Relaxed structures from a DFT study of these cases:
- dimethylbis(methylcyclopentadienyl)hafnium adsorbed on hydroxylated monoclinic ZrO2(-111), with 4.5 bridging OH per nm²
- the reaction O-H* + Hf(MeCp)2Me2 → O-Hf(MeCp)2Me* + CH4 (Hf(MeCp)2Me2 = dimethylbis(methylcyclopentadienyl)hafnium) on hydroxylated monoclinic ZrO2(-111), with 4.5 bridging OH per nm²
- the reaction Hf(MeCp)2Me2 → Hf(MeCp)2Me* + Me* (Hf(MeCp)2Me2 = dimethylbis(methylcyclopentadienyl)hafnium) on hydroxylated monoclinic ZrO2(-111), with 4.5 bridging OH per nm²
- the reaction O-H* + Hf(MeCp)2Me2 → O-Hf(MeCp)Me2* + MeCpH (Hf(MeCp)2Me2 = dimethylbis(methylcyclopentadienyl)hafnium) on hydroxylated monoclinic ZrO2(-111), with 4.5 bridging OH per nm²

They can include metastable forms and reference structures, such as a clean host or a free molecule. Learned potentials proposed many of the starting structures, and made any amorphous part.

A slab (C14H32HfO78Zr36), relaxed in r2SCAN+rVV10 with the first 45 atoms held:
161
Lattice="11.9703 0 0 -4.9808 11.1149 0 0 0 32.5" pbc="T T F"
H 0.136 2.003 6.001
H 6.455 5.707 6.001
H 0.808 9.414 6
H 7.439 2.71 6.131
H 1.79 6.416 6.131
H -3.862 10.115 6.135
O -0.314 2.757 6.399
O 6.005 6.461 6.4
O 0.357 10.167 6.4
O 7.946 3.331 6.665
O 2.297 7.037 6.664
O -3.355 10.739 6.665
O 10.665 0.424 7.316
O 5.014 4.129 7.315
O -0.636 7.834 7.316
O 4.15 0.677 7.63
O 8.146 0.699 7.563
Zr 9.684 2.355 7.648
O -1.501 4.382 7.631
O 2.496 4.404 7.561
Zr 4.033 6.059 7.648
O -3.154 8.109 7.562
O 4.819 8.087 7.63
Zr -1.617 9.764 7.648
Zr 3.741 2.632 8.046
Zr -1.91 6.337 8.046
Zr 4.411 10.042 8.046
Zr 6.226 0.108 8.101
Zr 0.575 3.813 8.1
Zr 6.894 7.518 8.101
O 1.75 2.014 8.175
O 8.07 5.719 8.178
O 2.42 9.424 8.178
Zr 0.501 0.4 8.405
Zr 6.821 4.106 8.405
Zr 1.17 7.811 8.405
O 5.89 2.14 8.743
O 0.24 5.845 8.743
O 6.559 9.55 8.743
O -0.659 2.231 9.026
O 5.661 5.936 9.027
O 0.01 9.641 9.027
O 8.57 3.07 9.241
O 2.919 6.775 9.241
O -2.731 10.48 9.241
O 3.797 3.007 9.994
O -1.854 6.734 9.99
O 4.462 10.409 9.991
O 6.686 0.202 10.309
O 1.032 3.893 10.335
O 7.357 7.605 10.326
O 0.248 0.309 10.547
O 6.566 4.02 10.547
O 0.913 7.726 10.541
Zr 5.562 2.031 10.846
Zr -0.124 5.758 10.905
Zr 6.233 9.436 10.856
O 4.241 0.473 11.022
O -1.409 4.164 11.025
O 4.918 7.88 11.053
Zr 0.407 9.741 11.121
Zr -0.278 2.338 11.16
Zr 6.051 6.049 11.158
Zr 2.966 7.25 11.249
Zr 8.62 3.551 11.254
Zr -2.68 10.958 11.267
O 9.731 1.737 11.389
O 4.084 5.429 11.398
O -1.54 9.154 11.445
Zr 8.437 0.164 11.594
Zr 2.77 3.864 11.59
Zr -2.812 7.546 11.627
O 1.782 1.859 11.895
O 8.11 5.585 11.891
O 2.454 9.281 11.872
O 7.298 1.995 12.127
O 1.653 5.697 12.12
O -3.992 9.387 12.129
O 5.234 10.373 12.44
O 4.559 2.901 12.459
O -1.118 6.592 12.482
O 0.486 10.299 13.122
O -0.232 2.774 13.192
O 6.079 6.438 13.182
O 8.949 3.664 13.397
O 3.298 7.36 13.387
O -2.389 11.065 13.445
O 8.079 0.03 13.702
O 2.429 3.732 13.701
O -3.174 7.462 13.765
Zr 1.491 1.769 14.033
Zr 7.846 5.475 14.009
Zr 2.188 9.18 14.017
O 0.877 7.614 14.243
Zr 7.793 2.086 14.339
Zr 2.042 5.781 14.32
Zr -3.628 9.439 14.321
Zr 4.583 3.258 14.398
Zr 5.223 10.652 14.415
O 0.293 0.128 14.529
O 6.602 3.891 14.459
O 6.346 8.808 14.506
Zr -0.576 11.015 14.628
O 9.839 1.529 14.698
Zr -1.1 7.056 14.679
Zr 4.914 7.248 14.708
O 5.839 1.487 14.79
Zr -1.354 3.562 14.776
O 0.161 5.168 14.8
O 4.162 5.202 14.814
O -1.611 9.191 15.006
O 3.305 1.718 15.132
O -2.365 5.43 15.125
O 3.934 9.157 15.135
O 0.974 9.949 15.723
O 0.375 2.611 15.777
O 6.691 6.39 15.774
O 2.944 6.818 16.025
O 8.761 3.088 16.066
H 0.566 9.164 16.123
H 0.876 3.28 16.256
H 6.429 5.649 16.331
H 7.535 7.909 16.337
H 2.479 7.548 16.448
H 8.357 3.868 16.461
O 8.029 8.741 16.518
H 11.303 0.364 16.736
H 1.821 0.846 16.857
C -0.686 7.157 16.976
H 5.166 10.096 16.96
H -0.356 6.185 17.36
H -1.683 7.36 17.398
H -0.016 7.906 17.428
H -1.5 9.896 17.424
C 5.863 10.788 17.452
H 5.178 7.354 17.692
C 1.962 0.371 17.814
H 10.235 0.291 18.118
C -2.131 10.431 18.121
H 7.637 6.41 18.338
Hf 7.516 9.533 18.316
C 5.791 7.655 18.53
H 3.654 9.454 18.566
C 7.057 7.137 18.888
C 1.255 0.705 18.994
H 0.493 1.465 19.075
C 5.4 8.616 19.493
C -2.278 10.099 19.492
C 4.071 9.288 19.56
H -1.246 8.219 19.698
C -3.269 10.968 20.024
C 7.476 7.798 20.063
H 3.368 8.658 20.113
H 4.128 10.25 20.07
C -1.422 9.141 20.255
C 6.455 8.716 20.431
H -0.445 9.593 20.447
H 8.397 7.617 20.592
H -3.6 10.977 21.052
H -1.86 8.896 21.223
H 6.459 9.358 21.299

A slab (C14H32HfO78Zr36), relaxed in r2SCAN+rVV10 with the first 45 atoms held:
161
Lattice="11.9703 0 0 -4.9808 11.1149 0 0 0 32.5" pbc="T T F"
H 0.136 2.003 6.001
H 6.455 5.707 6.001
H 0.808 9.414 6
H 7.439 2.711 6.131
H 1.79 6.416 6.131
H -3.862 10.115 6.135
O -0.314 2.757 6.399
O 6.005 6.461 6.4
O 0.357 10.167 6.4
O 7.946 3.331 6.665
O 2.297 7.037 6.664
O -3.355 10.739 6.665
O 10.665 0.424 7.316
O 5.014 4.129 7.315
O -0.636 7.834 7.316
O 4.149 0.677 7.63
O 8.146 0.699 7.563
Zr 9.684 2.355 7.648
O -1.501 4.382 7.631
O 2.496 4.404 7.561
Zr 4.033 6.059 7.648
O -3.155 8.109 7.562
O 4.819 8.087 7.63
Zr -1.617 9.764 7.648
Zr 3.741 2.632 8.046
Zr -1.91 6.337 8.046
Zr 4.411 10.042 8.046
Zr 6.226 0.108 8.101
Zr 0.575 3.813 8.1
Zr 6.894 7.518 8.101
O 1.751 2.014 8.175
O 8.07 5.719 8.178
O 2.42 9.424 8.178
Zr 0.501 0.4 8.405
Zr 6.821 4.106 8.405
Zr 1.17 7.811 8.405
O 5.89 2.14 8.743
O 0.24 5.845 8.743
O 6.559 9.55 8.743
O -0.659 2.231 9.026
O 5.661 5.936 9.027
O 0.01 9.641 9.027
O 8.57 3.07 9.241
O 2.919 6.775 9.241
O -2.731 10.48 9.241
O 3.806 3.028 9.973
O -1.861 6.702 9.986
O 4.466 10.426 9.997
O 6.69 0.189 10.313
O 1.019 3.901 10.31
O 7.355 7.594 10.326
O 0.237 0.313 10.545
O 6.568 4.019 10.548
O 0.918 7.735 10.544
Zr 5.568 2.025 10.838
Zr -0.093 5.737 10.837
Zr 6.222 9.449 10.86
O 4.245 0.464 10.996
O 4.919 7.88 11.012
O -1.403 4.163 11.073
Zr -0.28 2.337 11.179
Zr 6.045 6.038 11.176
Zr 0.388 9.754 11.164
Zr -2.68 10.964 11.246
Zr 8.618 3.532 11.293
Zr 2.974 7.275 11.254
O 9.741 1.723 11.42
O 4.1 5.441 11.422
O -1.563 9.133 11.405
Zr 8.43 0.163 11.6
Zr 2.777 3.872 11.551
Zr -2.882 7.568 11.582
O 1.789 1.882 11.841
O 8.108 5.541 11.92
O 2.46 9.304 11.9
O 7.292 1.983 12.104
O 1.658 5.707 12.08
O -4.002 9.407 12.11
O 4.52 2.877 12.409
O -1.113 6.607 12.416
O 5.227 10.323 12.476
O -0.25 2.721 13.23
O 6.105 6.566 13.193
O 0.459 10.265 13.174
O 3.354 7.366 13.382
O -2.323 11.062 13.375
O 8.994 3.561 13.537
O 2.45 3.76 13.646
O 8.181 0.124 13.738
O -3.225 7.45 13.672
Zr 1.55 1.76 13.98
Zr 2.168 9.195 14.027
Zr 7.844 5.472 14.054
O 6.544 3.88 14.198
O 0.94 7.587 14.187
O 0.259 0.178 14.307
Zr 4.561 3.261 14.343
Zr 2.142 5.803 14.279
Zr -1.063 6.988 14.344
Zr -3.549 9.484 14.314
Zr 7.678 2.08 14.393
Zr 5.277 10.687 14.441
O -1.489 8.927 14.725
O 5.768 1.476 14.76
O 0.205 5.219 14.754
O 4.175 5.226 14.791
Zr 4.977 7.258 14.766
O 6.468 8.923 14.818
Zr -0.701 10.951 14.772
Zr -1.215 3.64 14.867
O 3.312 1.763 15.111
O -2.312 5.474 15.07
O 3.983 9.174 15.093
O 9.802 1.532 15.351
O 0.602 2.626 15.667
O 6.722 6.309 15.724
O 0.944 9.881 15.7
O 2.968 6.851 16.013
O -2.634 10.53 16.013
O 8.023 2.945 16.295
H 1.108 3.148 16.293
H 1.909 0.164 16.432
H 2.499 7.583 16.428
H 1.444 10.36 16.389
H 6.67 5.76 16.516
H 3.109 10.619 16.627
H 6.616 10.505 16.842
H 6.877 0.822 16.929
H 7.436 3.486 16.86
H -0.453 4.632 16.959
C 7.758 0.296 17.305
C -1.325 4.033 17.26
H 4.669 4.892 17.328
H -2.117 4.754 17.444
Hf 9.429 1.802 17.475
H 4.332 8.961 17.528
H 0.575 1.731 17.75
C 6.23 11.067 17.684
C -0.213 1.155 18.198
H -0.995 3.641 18.226
H 5.524 6.13 18.248
H 2.509 10.935 18.247
C 5.154 5.101 18.288
H 8.08 5.357 18.543
C 4.575 9.271 18.545
C 5.236 10.607 18.58
C 6.246 4.141 18.651
C 7.608 4.402 18.74
H 4.362 5.081 19.041
H 5.254 8.526 18.971
H 5.071 2.302 19.138
C 6.032 2.799 19.096
H 3.66 9.253 19.137
C 8.288 3.216 19.212
C 11.074 1.46 19.389
C 7.241 2.267 19.497
C 10.105 0.455 19.606
H 9.179 3.297 19.828
H 7.373 1.299 19.955
H -0.714 2.312 20.026
H 9.42 0.406 20.439
